Relaxed structures from a DFT study of a vacancy of Ga in Ga2O3 (C2/m); on the Ga site with 4 O at a mean 1.84 Å

They can include metastable forms, forms that only their symmetry keeps from distorting, and reference structures, such as a clean host or a free molecule. Many lattices were held, and may come from another functional. Learned potentials proposed many of the starting structures, and made any amorphous part.

A supercell with the defect (67 Ga and 102 O atoms, charge +2, net moment 1 μB), relaxed in HSE06:
169
Lattice="-3.3507 -4.5598 -11.2842 -1.3888 -12.1593 5.641 -10.8679 6.0797 -5.6454" pbc="T T T"
Ga -13.516 -1.401 -15.316
O -13.089 -4.579 -13.497
O -13.095 -1.5 -13.534
O -13.088 1.516 -13.522
Ga -10.158 -0.007 -12.98
Ga -10.157 -3.055 -12.948
O -9.152 -4.561 -12.662
O -9.185 -1.522 -12.681
Ga -13.404 -3.045 -12.379
Ga -13.433 -6.093 -12.326
Ga -13.434 -0.047 -12.327
O -11.517 -6.086 -11.652
O -11.526 -3.04 -11.676
O -11.529 0.015 -11.708
O -5.368 -4.511 -11.452
Ga -3.369 -4.565 -11.189
O -13.525 -7.606 -10.914
O -7.472 -6.075 -10.913
O -13.579 -4.578 -10.924
O -7.503 -3.021 -10.919
O -13.569 -1.523 -10.947
Ga -11.708 -4.58 -10.255
Ga -11.688 -1.55 -10.261
Ga -11.68 1.436 -10.287
Ga -11.673 -10.647 -10.229
Ga -11.675 -7.596 -10.238
O -3.705 -6.072 -10.166
Ga -5.641 -6.039 -10.164
Ga -5.691 -3.027 -10.192
O -9.781 -7.615 -9.909
O -9.811 -4.566 -9.902
O -9.79 -1.511 -9.929
O -9.778 1.509 -9.943
Ga -8.769 -9.127 -9.621
Ga -8.816 -6.079 -9.623
Ga -8.832 -3.043 -9.622
Ga -8.781 -0.004 -9.629
O -12.051 2.969 -9.184
O -12.021 -12.159 -9.114
O -12.046 -9.143 -9.111
O -5.908 -7.585 -9.066
O -12.044 -6.09 -9.056
O -12.038 -3.052 -9.101
O -5.902 -1.506 -9.059
O -12.032 -0.03 -9.1
O -5.974 -4.525 -8.99
O -8.303 -12.16 -7.857
O -8.349 -6.072 -7.852
O -8.324 -9.118 -7.845
O -8.372 -3.026 -7.846
O -8.361 0.039 -7.846
Ga -11.523 -9.134 -7.362
Ga -11.522 -3.019 -7.358
Ga -11.785 2.987 -7.403
O -11.131 4.888 -7.409
Ga -5.505 -13.729 -7.281
Ga -5.421 -10.657 -7.29
Ga -5.434 -7.608 -7.299
Ga -11.564 -6.082 -7.295
Ga -5.45 -4.554 -7.259
Ga -5.445 -1.509 -7.289
Ga -11.561 0.018 -7.324
O -4.443 -6.071 -7.056
O -4.434 -3.033 -7.053
O -10.635 1.596 -7.055
O -4.478 -12.208 -7.015
O -10.562 -10.65 -7.037
O -4.448 -9.124 -7.003
O -10.587 -7.604 -7.013
O -10.605 -4.557 -6.963
O -10.576 -1.494 -7.025
Ga -8.677 -13.666 -6.69
Ga -8.647 -10.646 -6.692
Ga -8.652 -7.598 -6.701
Ga -8.666 -4.551 -6.695
Ga -2.569 -3.034 -6.667
Ga -8.671 -1.496 -6.691
Ga -8.712 1.551 -6.677
O -12.909 -9.168 -6.096
O -6.823 -13.655 -5.991
O -6.762 -10.638 -5.993
O -6.768 -7.593 -6
O -6.789 -4.548 -5.98
O -6.791 -1.513 -6.006
O -6.789 1.547 -6.019
O -12.872 -6.089 -5.882
O -8.834 -12.145 -5.278
O -8.818 -9.115 -5.282
O -8.833 -6.082 -5.301
O -2.719 -4.567 -5.301
O -8.849 -3.041 -5.269
O -8.847 0.029 -5.289
O -8.816 3.088 -5.333
O -2.665 -1.494 -5.223
Ga -13.021 -7.755 -4.732
Ga -6.922 -12.157 -4.597
Ga -6.923 -9.125 -4.597
Ga -6.942 -6.08 -4.588
Ga -6.958 -3.039 -4.578
Ga -6.952 0.003 -4.597
Ga -6.922 3.016 -4.589
O -5.034 -15.165 -4.454
O -11.173 -7.626 -4.311
O -5.023 -6.078 -4.288
O -5.026 -3.035 -4.29
O -11.161 -1.5 -4.281
O -5.029 0.005 -4.271
O -11.138 1.584 -4.284
O -5.004 -12.194 -4.235
O -5.012 -9.134 -4.241
O -11.212 -4.567 -4.2
Ga -10.19 -6.091 -4.056
Ga -3.97 -13.705 -3.967
Ga -4.031 -10.662 -3.957
Ga -10.17 -9.143 -4.023
Ga -4.037 -7.6 -4
Ga -4.041 -4.557 -3.98
Ga -10.183 -3.022 -3.981
Ga -4.062 -1.518 -3.951
Ga -10.187 0.043 -3.988
O -7.275 -10.638 -3.43
O -7.258 -7.606 -3.425
O -7.28 -4.564 -3.427
O -7.285 -1.514 -3.435
O -7.285 1.517 -3.438
O -9.703 -6.084 -2.31
O -3.594 -13.682 -2.174
O -3.559 -10.655 -2.166
O -9.808 -9.069 -2.225
O -3.578 -7.574 -2.223
O -3.55 -4.53 -2.217
O -9.743 -3.061 -2.207
O -3.54 -1.512 -2.198
O -3.537 1.517 -2.192
Ga -6.828 -10.639 -1.657
Ga -6.701 -7.594 -1.684
Ga -6.803 -4.564 -1.663
Ga -6.82 -1.5 -1.66
O -5.793 -9.145 -1.355
O -5.779 -6.056 -1.377
O -5.842 -3.031 -1.378
O -5.841 -12.157 -1.342
Ga -3.904 -9.081 -1.092
Ga -9.774 -7.571 -1.109
Ga -3.882 -6.047 -1.051
Ga -9.979 -4.582 -1.086
O -11.983 -4.545 -1.089
Ga -3.95 -12.155 -1.011
Ga -3.958 -3.029 -1.025
Ga -3.847 0.008 -1.038
O -2.018 -9.076 -0.419
O -8.044 -7.586 -0.374
O -2.021 -6.065 -0.364
O -8.156 -4.614 -0.372
O -2.092 -3.054 -0.376
O -10.338 -6.184 0.108
O -4.02 -10.705 0.447
O -4.061 -7.616 0.367
O -4.086 -4.559 0.367
Ga -2.134 -10.474 0.871
Ga -2.197 -7.542 1.073
Ga -2.179 -4.525 1.051
O -6.399 -9.129 1.373
O -6.408 -6.084 1.374
Ga -5.424 -10.644 1.691
Ga -5.418 -7.601 1.656
O -2.497 -9.148 2.203
O -2.528 -6.048 2.216
O -2.12 -12.665 2.862
